Relaxed structures from a DFT study of the ligand transfer F* + Al(CH3)3 → CH3* + AlF(CH3)2, which hands CH3 to the added Al atom (originally bonded to 5 F) on α-AlF3(01-12) with one added AlF3 unit

They can include metastable forms and reference structures, such as a clean host or a free molecule. Learned potentials proposed many of the starting structures, and made any amorphous part.

A slab (Al50C3F147H9), relaxed in r2SCAN+rVV10 with the first 56 atoms held:
209
Lattice="13.872 0 0 0.5614 13.8607 0 0 0 30" pbc="T T F"
F 6.68 0.451 6
F 13.616 0.451 6.001
F 3.353 3.916 6
F 10.285 3.914 6.001
F 6.958 7.379 6.001
F 13.898 7.383 6
F 3.633 10.847 6
F 10.57 10.849 6
F 1.965 0.369 7.363
F 8.901 0.369 7.363
F 3.991 1.794 7.396
F 10.927 1.794 7.397
F 5.574 3.834 7.363
F 12.509 3.834 7.362
F 0.663 5.26 7.395
F 7.6 5.259 7.396
F 2.246 7.3 7.363
F 9.181 7.299 7.362
F 4.272 8.725 7.396
F 11.207 8.725 7.395
F 5.854 10.765 7.363
F 12.791 10.765 7.363
F 0.944 12.19 7.396
F 7.88 12.19 7.396
Al 0.153 0.141 7.579
Al 7.089 0.141 7.579
Al 3.762 3.606 7.579
Al 10.697 3.606 7.58
Al 0.434 7.072 7.579
Al 7.37 7.071 7.579
Al 4.042 10.536 7.579
Al 10.978 10.537 7.579
Al 3.605 0.18 7.966
Al 10.541 0.18 7.967
Al 0.277 3.646 7.966
Al 7.214 3.645 7.967
Al 3.886 7.111 7.966
Al 10.822 7.111 7.965
Al 0.559 10.576 7.966
Al 7.494 10.576 7.966
F 6.93 1.913 8.076
F 13.866 1.913 8.076
F 2.002 3.298 8.083
F 8.938 3.297 8.086
F 3.603 5.378 8.076
F 10.539 5.378 8.075
F 5.611 6.763 8.085
F 12.546 6.763 8.082
F 7.211 8.843 8.075
F 14.147 8.843 8.077
F 2.283 10.227 8.084
F 9.219 10.228 8.083
F 3.883 12.308 8.076
F 10.819 12.308 8.077
F 5.891 13.693 8.084
F 12.827 13.693 8.084
F 11.037 3.35 9.422
F 0.815 6.838 9.401
F 7.737 6.805 9.426
F 4.424 10.248 9.41
F 8.04 13.739 9.425
F 4.09 3.348 9.458
F 11.329 10.303 9.484
F 1.086 13.784 9.46
F 3.286 0.625 9.601
F 10.253 0.584 9.628
F 13.883 4.008 9.612
F 6.946 4.063 9.624
F 3.559 7.53 9.613
F 10.496 7.535 9.61
F 7.204 10.998 9.621
F 14.11 10.965 9.613
F 5.47 0.598 10.842
F 4.561 12.39 10.825
F 12.412 0.613 10.935
F 7.644 2.014 10.911
F 4.26 5.466 10.884
F 11.197 5.486 10.879
F 5.716 7.519 10.872
F 12.655 7.583 10.883
F 0.965 8.929 10.94
F 7.864 8.943 10.9
F 2.41 10.972 10.852
F 9.067 4.095 10.983
F 9.348 11.007 10.982
F 11.506 12.41 10.969
Al 7.22 0.277 11.144
F 0.683 2.019 11.116
F 2.119 4.051 11.076
Al 0.53 7.213 11.12
Al 7.467 7.201 11.143
Al 4.157 10.657 11.118
Al 0.281 0.249 11.22
Al 3.902 3.724 11.211
Al 10.807 3.744 11.152
Al 3.759 0.259 11.298
Al 0.366 3.776 11.348
Al 4.003 7.191 11.342
Al 10.938 7.219 11.341
Al 0.695 10.66 11.337
Al 11.103 10.674 11.268
Al 10.688 0.285 11.374
Al 7.353 3.739 11.385
F 13.941 5.541 11.431
Al 7.627 10.678 11.365
F 12.505 3.373 11.514
F 3.509 2.006 11.644
F 10.397 2.052 11.613
F 5.628 3.356 11.562
F 7.07 5.502 11.624
F 2.245 6.859 11.595
F 9.18 6.88 11.608
F 3.761 8.962 11.611
F 10.677 8.96 11.634
F 12.843 10.307 11.638
F 5.862 10.351 11.602
F 7.364 12.446 11.618
F 14.317 12.391 11.575
F 2.585 13.767 11.589
F 9.488 13.812 11.629
F 6.871 0.744 12.887
F 3.83 4.19 12.946
F 10.682 4.2 12.937
F 14.101 7.496 12.919
F 7.128 7.647 12.885
F 3.832 11.135 12.865
F 13.889 0.454 12.986
F 11.313 6.9 13.05
F 10.894 11.071 13.022
F 4.78 13.746 12.99
F 11.093 0.08 13.083
F 7.678 3.491 13.134
F 0.385 3.937 13.109
F 4.381 6.93 13.062
F 1.157 10.424 13.067
F 7.943 10.396 13.086
F 2.188 0.635 14.246
F 4.315 2.045 14.306
F 11.471 9.026 14.325
F 9.041 0.7 14.389
F 11.246 2.185 14.42
F 2.329 7.506 14.358
F 9.26 7.592 14.392
F 4.505 9.046 14.393
F 5.971 11.031 14.428
F 13.045 11.088 14.433
F 8.127 12.554 14.44
Al 7.316 0.423 14.528
F 2.215 3.409 14.49
F 7.827 5.607 14.501
Al 7.522 7.342 14.539
Al 4.252 10.781 14.501
Al 10.912 3.893 14.628
Al 0.606 7.306 14.596
Al 3.912 0.34 14.72
Al 0.429 0.409 14.733
F 13.916 2.136 14.664
Al 3.968 3.788 14.7
F 5.713 4.065 14.664
F 1.303 12.506 14.691
Al 0.863 10.77 14.847
Al 11.236 10.771 14.838
Al 10.822 0.423 14.897
Al 0.524 3.808 14.895
Al 4.096 7.278 14.883
Al 11.02 7.367 14.853
Al 7.748 10.783 14.917
Al 7.478 3.85 15.011
F 0.89 5.585 15.017
F 10.993 12.549 15.049
F 5.655 0.078 15.122
F 9.284 3.526 15.116
F 12.624 4.144 15.132
F 3.726 5.508 15.104
F 10.684 5.571 15.092
F 5.886 6.994 15.111
F 12.828 7.024 15.096
F 0.51 8.988 15.101
F 9.478 10.448 15.052
F 2.641 10.45 15.135
F 4.111 12.456 15.114
F 12.612 0.077 15.18
F 7.164 2.036 15.203
F 7.371 8.976 15.156
F 1.057 0.83 16.411
F 3.488 0.839 16.382
F 3.584 3.265 16.417
F 3.742 7.744 16.448
F 10.514 0.88 16.477
F 10.768 7.731 16.467
F 7.417 11.206 16.498
F 1.031 3.374 16.576
F 7.337 4.241 16.621
H 12.371 9.591 16.612
F 0.656 10.979 16.607
C 11.758 10.483 16.78
Al 2.293 2.082 16.977
H 12.233 11.445 16.985
H 10.943 10.262 17.464
H 13.493 7.716 17.583
H 1.315 8.261 17.694
Al 13.612 10.254 18.031
C 14.18 8.386 18.111
F 2.319 2.018 18.605
H 0.358 8.018 19.139
H 13.345 12.556 19.12
C 13.636 11.558 19.457
H 0.759 11.643 19.902
H 12.954 11.284 20.266

A slab (Al50C3F147H9), relaxed in r2SCAN+rVV10 with the first 56 atoms held:
209
Lattice="13.872 0 0 0.5614 13.8607 0 0 0 30" pbc="T T F"
F 6.68 0.451 6
F 13.616 0.451 6.001
F 3.353 3.916 6
F 10.285 3.914 6.001
F 6.958 7.379 6.001
F 13.898 7.383 6
F 3.633 10.847 6
F 10.57 10.849 6
F 1.965 0.369 7.363
F 8.901 0.369 7.363
F 3.991 1.794 7.396
F 10.927 1.794 7.397
F 5.574 3.834 7.363
F 12.509 3.834 7.362
F 0.663 5.26 7.395
F 7.6 5.259 7.396
F 2.246 7.3 7.363
F 9.181 7.299 7.362
F 4.272 8.725 7.396
F 11.207 8.725 7.395
F 5.854 10.765 7.363
F 12.791 10.765 7.363
F 0.944 12.19 7.396
F 7.88 12.19 7.396
Al 0.153 0.141 7.579
Al 7.089 0.141 7.579
Al 3.762 3.606 7.579
Al 10.697 3.606 7.58
Al 0.434 7.072 7.579
Al 7.37 7.071 7.579
Al 4.042 10.536 7.579
Al 10.978 10.537 7.579
Al 3.605 0.18 7.966
Al 10.541 0.18 7.967
Al 0.277 3.646 7.966
Al 7.214 3.645 7.967
Al 3.886 7.111 7.966
Al 10.822 7.111 7.965
Al 0.559 10.576 7.966
Al 7.494 10.576 7.966
F 6.93 1.913 8.076
F 13.866 1.913 8.076
F 2.002 3.298 8.083
F 8.938 3.297 8.086
F 3.603 5.378 8.076
F 10.539 5.378 8.075
F 5.611 6.763 8.085
F 12.546 6.763 8.082
F 7.211 8.843 8.075
F 14.147 8.843 8.077
F 2.283 10.227 8.084
F 9.219 10.228 8.083
F 3.883 12.308 8.076
F 10.819 12.308 8.077
F 5.891 13.693 8.084
F 12.827 13.693 8.084
F 11.037 3.35 9.422
F 0.815 6.838 9.401
F 7.737 6.805 9.426
F 4.424 10.248 9.41
F 8.04 13.739 9.425
F 4.089 3.348 9.458
F 11.328 10.303 9.484
F 1.085 13.785 9.461
F 3.286 0.625 9.601
F 10.253 0.584 9.628
F 13.883 4.008 9.612
F 6.946 4.063 9.624
F 3.559 7.53 9.612
F 10.495 7.535 9.61
F 7.203 10.999 9.621
F 14.11 10.965 9.613
F 5.47 0.598 10.842
F 4.561 12.39 10.825
F 12.412 0.614 10.935
F 7.644 2.014 10.911
F 4.26 5.466 10.883
F 11.197 5.486 10.878
F 5.716 7.519 10.872
F 12.655 7.583 10.882
F 0.965 8.929 10.941
F 7.864 8.943 10.899
F 2.41 10.972 10.852
F 9.067 4.096 10.982
F 9.348 11.007 10.982
F 11.506 12.41 10.969
Al 7.22 0.277 11.144
F 0.682 2.019 11.117
F 2.119 4.051 11.074
Al 0.529 7.213 11.119
Al 7.467 7.202 11.143
Al 4.157 10.657 11.118
Al 0.28 0.248 11.221
Al 3.901 3.724 11.21
Al 10.807 3.744 11.151
Al 3.759 0.259 11.297
Al 0.366 3.776 11.347
Al 4.003 7.191 11.341
Al 10.938 7.22 11.341
Al 0.695 10.66 11.338
Al 11.103 10.674 11.268
Al 10.687 0.285 11.374
Al 7.353 3.739 11.385
F 13.941 5.541 11.43
Al 7.627 10.678 11.364
F 12.505 3.374 11.514
F 3.509 2.006 11.644
F 10.396 2.053 11.613
F 5.628 3.357 11.562
F 7.07 5.502 11.624
F 2.245 6.858 11.594
F 9.18 6.88 11.608
F 3.761 8.962 11.61
F 10.677 8.961 11.634
F 12.843 10.307 11.638
F 5.862 10.351 11.602
F 7.364 12.446 11.618
F 14.317 12.391 11.576
F 2.585 13.768 11.589
F 9.487 13.813 11.629
F 6.87 0.745 12.888
F 3.829 4.19 12.945
F 10.681 4.201 12.937
F 14.1 7.496 12.919
F 7.128 7.647 12.885
F 3.832 11.134 12.865
F 13.889 0.453 12.987
F 11.312 6.899 13.05
F 10.895 11.071 13.021
F 4.779 13.747 12.99
F 11.092 0.082 13.084
F 7.678 3.492 13.134
F 0.386 3.937 13.109
F 4.382 6.93 13.061
F 1.157 10.425 13.068
F 7.943 10.396 13.085
F 2.187 0.635 14.246
F 4.315 2.045 14.305
F 11.471 9.026 14.323
F 9.041 0.701 14.39
F 11.246 2.186 14.423
F 2.329 7.506 14.356
F 9.26 7.592 14.391
F 4.505 9.046 14.393
F 5.971 11.031 14.429
F 13.045 11.087 14.435
F 8.127 12.554 14.439
Al 7.316 0.424 14.528
F 2.215 3.408 14.491
F 7.827 5.607 14.502
Al 7.522 7.342 14.539
Al 4.252 10.781 14.501
Al 10.911 3.894 14.627
Al 0.606 7.306 14.595
Al 3.912 0.341 14.719
Al 0.43 0.409 14.734
F 13.916 2.137 14.663
Al 3.968 3.788 14.699
F 5.712 4.066 14.662
F 1.303 12.506 14.695
Al 0.863 10.77 14.849
Al 11.236 10.772 14.838
Al 10.822 0.423 14.898
Al 0.524 3.809 14.895
Al 4.095 7.278 14.882
Al 11.02 7.367 14.853
Al 7.748 10.784 14.917
Al 7.477 3.85 15.01
F 0.89 5.585 15.016
F 9.478 10.448 15.049
F 10.993 12.549 15.047
F 5.655 0.079 15.122
F 9.283 3.527 15.115
F 12.625 4.146 15.131
F 3.726 5.508 15.103
F 10.683 5.572 15.092
F 5.886 6.995 15.111
F 12.829 7.025 15.096
F 0.511 8.987 15.103
F 2.642 10.451 15.137
F 4.111 12.457 15.114
F 12.612 0.078 15.18
F 7.162 2.037 15.202
F 7.372 8.976 15.155
F 1.057 0.831 16.412
F 3.487 0.839 16.381
F 3.584 3.265 16.417
F 3.74 7.744 16.447
F 10.514 0.879 16.478
F 10.767 7.732 16.466
F 7.42 11.205 16.499
F 1.029 3.374 16.575
F 7.336 4.241 16.621
H 12.371 9.592 16.61
F 0.656 10.976 16.61
C 11.756 10.482 16.78
Al 2.293 2.084 16.977
H 12.228 11.446 16.985
H 10.94 10.259 17.461
H 13.494 7.717 17.592
H 1.315 8.261 17.716
Al 13.608 10.256 18.034
C 14.176 8.389 18.124
F 2.323 2.022 18.604
H 13.449 12.583 19.083
H 0.344 8.023 19.153
C 13.623 11.568 19.453
H 0.708 11.574 19.982
H 12.851 11.368 20.201

A slab (Al49CF146H3), relaxed in r2SCAN+rVV10 with the first 56 atoms held:
199
Lattice="13.872 0 0 0.5614 13.8607 0 0 0 30" pbc="T T F"
F 6.68 0.451 6
F 13.616 0.451 6.001
F 3.353 3.916 6
F 10.285 3.914 6.001
F 6.958 7.379 6.001
F 13.898 7.383 6
F 3.633 10.847 6
F 10.57 10.849 6
F 1.965 0.369 7.363
F 8.901 0.369 7.363
F 3.991 1.794 7.396
F 10.927 1.794 7.397
F 5.574 3.834 7.363
F 12.509 3.834 7.362
F 0.663 5.26 7.395
F 7.6 5.259 7.396
F 2.246 7.3 7.363
F 9.181 7.299 7.362
F 4.272 8.725 7.396
F 11.207 8.725 7.395
F 5.854 10.765 7.363
F 12.791 10.765 7.363
F 0.944 12.19 7.396
F 7.88 12.19 7.396
Al 0.153 0.141 7.579
Al 7.089 0.141 7.579
Al 3.762 3.606 7.579
Al 10.697 3.606 7.58
Al 0.434 7.072 7.579
Al 7.37 7.071 7.579
Al 4.042 10.536 7.579
Al 10.978 10.537 7.579
Al 3.605 0.18 7.966
Al 10.541 0.18 7.967
Al 0.277 3.646 7.966
Al 7.214 3.645 7.967
Al 3.886 7.111 7.966
Al 10.822 7.111 7.965
Al 0.559 10.576 7.966
Al 7.494 10.576 7.966
F 6.93 1.913 8.076
F 13.866 1.913 8.076
F 2.002 3.298 8.083
F 8.938 3.297 8.086
F 3.603 5.378 8.076
F 10.539 5.378 8.075
F 5.611 6.763 8.085
F 12.546 6.763 8.082
F 7.211 8.843 8.075
F 14.147 8.843 8.077
F 2.283 10.227 8.084
F 9.219 10.228 8.083
F 3.883 12.308 8.076
F 10.819 12.308 8.077
F 5.891 13.693 8.084
F 12.827 13.693 8.084
F 11.034 3.353 9.427
F 0.812 6.847 9.406
F 7.741 6.805 9.428
F 4.417 10.25 9.419
F 11.349 10.275 9.431
F 8.043 13.734 9.424
F 4.088 3.347 9.458
F 1.082 13.785 9.462
F 3.294 0.618 9.604
F 10.253 0.603 9.625
F 13.892 4.01 9.613
F 6.957 4.063 9.626
F 3.563 7.528 9.613
F 10.497 7.538 9.611
F 14.118 10.949 9.625
F 7.182 10.992 9.619
F 5.478 0.588 10.847
F 4.564 12.383 10.831
F 12.409 0.614 10.942
F 7.656 2.008 10.912
F 4.263 5.462 10.879
F 11.198 5.492 10.895
F 5.721 7.515 10.871
F 12.651 7.59 10.886
F 7.867 8.941 10.902
F 2.403 10.965 10.891
F 9.338 10.998 10.895
F 11.502 12.413 10.893
F 9.074 4.091 10.991
F 0.946 8.934 10.969
Al 7.225 0.273 11.143
F 0.688 2.021 11.106
F 2.124 4.052 11.093
Al 0.53 7.213 11.129
Al 7.467 7.197 11.146
Al 4.155 10.653 11.134
Al 0.285 0.252 11.226
Al 3.907 3.72 11.215
Al 10.813 3.742 11.159
Al 11.093 10.679 11.15
Al 3.762 0.253 11.305
Al 4.005 7.185 11.344
Al 10.939 7.227 11.345
Al 10.692 0.285 11.369
Al 7.359 3.733 11.387
Al 0.37 3.775 11.355
F 13.938 5.541 11.428
Al 0.688 10.663 11.381
Al 7.625 10.672 11.359
F 12.508 3.368 11.504
F 3.515 2.001 11.642
F 10.403 2.045 11.634
F 5.638 3.345 11.55
F 7.079 5.498 11.627
F 2.246 6.859 11.593
F 9.185 6.888 11.611
F 3.768 8.955 11.613
F 10.675 8.987 11.617
F 5.871 10.346 11.619
F 12.802 10.336 11.634
F 7.381 12.436 11.621
F 14.303 12.398 11.576
F 2.587 13.763 11.587
F 9.497 13.798 11.62
F 6.897 0.733 12.89
F 3.862 4.184 12.945
F 10.698 4.205 12.942
F 14.091 7.488 12.924
F 7.136 7.648 12.888
F 3.844 11.125 12.876
F 10.79 11.154 12.893
F 13.888 0.478 12.979
F 4.792 13.74 12.99
F 11.073 0.004 13.089
F 7.685 3.486 13.135
F 0.362 3.938 13.115
F 4.395 6.921 13.058
F 11.316 6.963 13.064
F 1.064 10.424 13.119
F 8.002 10.397 13.088
F 2.199 0.625 14.236
F 4.325 2.034 14.298
F 2.333 7.481 14.342
F 9.062 0.622 14.406
F 11.238 2.163 14.39
F 9.272 7.588 14.376
F 4.501 9.035 14.391
F 11.445 9.093 14.403
F 5.981 10.996 14.443
F 8.136 12.527 14.43
Al 7.324 0.404 14.534
F 2.22 3.432 14.464
F 7.837 5.601 14.51
Al 7.532 7.334 14.541
Al 4.241 10.769 14.521
Al 11.185 10.833 14.546
F 12.934 11.028 14.498
Al 10.924 3.88 14.631
Al 0.607 7.312 14.602
F 1.274 12.5 14.605
Al 3.914 0.335 14.726
Al 0.446 0.393 14.738
F 13.929 2.126 14.666
Al 3.972 3.773 14.707
F 5.726 4.045 14.674
Al 10.847 0.412 14.914
Al 0.536 3.796 14.905
Al 4.095 7.27 14.88
Al 11.018 7.361 14.887
Al 7.754 10.777 14.928
Al 7.486 3.839 15.017
F 0.865 5.588 15.026
Al 0.83 10.779 14.989
F 5.671 0.067 15.119
F 9.296 3.518 15.113
F 12.621 4.12 15.148
F 3.746 5.499 15.097
F 10.692 5.568 15.095
F 5.9 7.007 15.112
F 12.812 7.045 15.098
F 2.641 10.452 15.148
F 9.554 10.493 15.116
F 4.132 12.45 15.114
F 12.61 0.077 15.162
F 7.201 2.018 15.199
F 0.523 8.959 15.15
F 7.425 8.978 15.157
F 11.054 12.473 15.161
F 1.066 0.806 16.404
F 3.509 0.822 16.383
F 3.592 3.253 16.405
F 3.748 7.721 16.447
F 10.509 0.889 16.476
F 10.722 7.768 16.473
F 7.456 11.207 16.507
F 1.037 3.374 16.571
F 7.357 4.222 16.629
F 0.533 11.071 16.598
Al 2.303 2.055 17.066
C 2.343 1.997 18.976
H 2.356 0.968 19.344
H 1.47 2.485 19.413
H 3.228 2.496 19.377
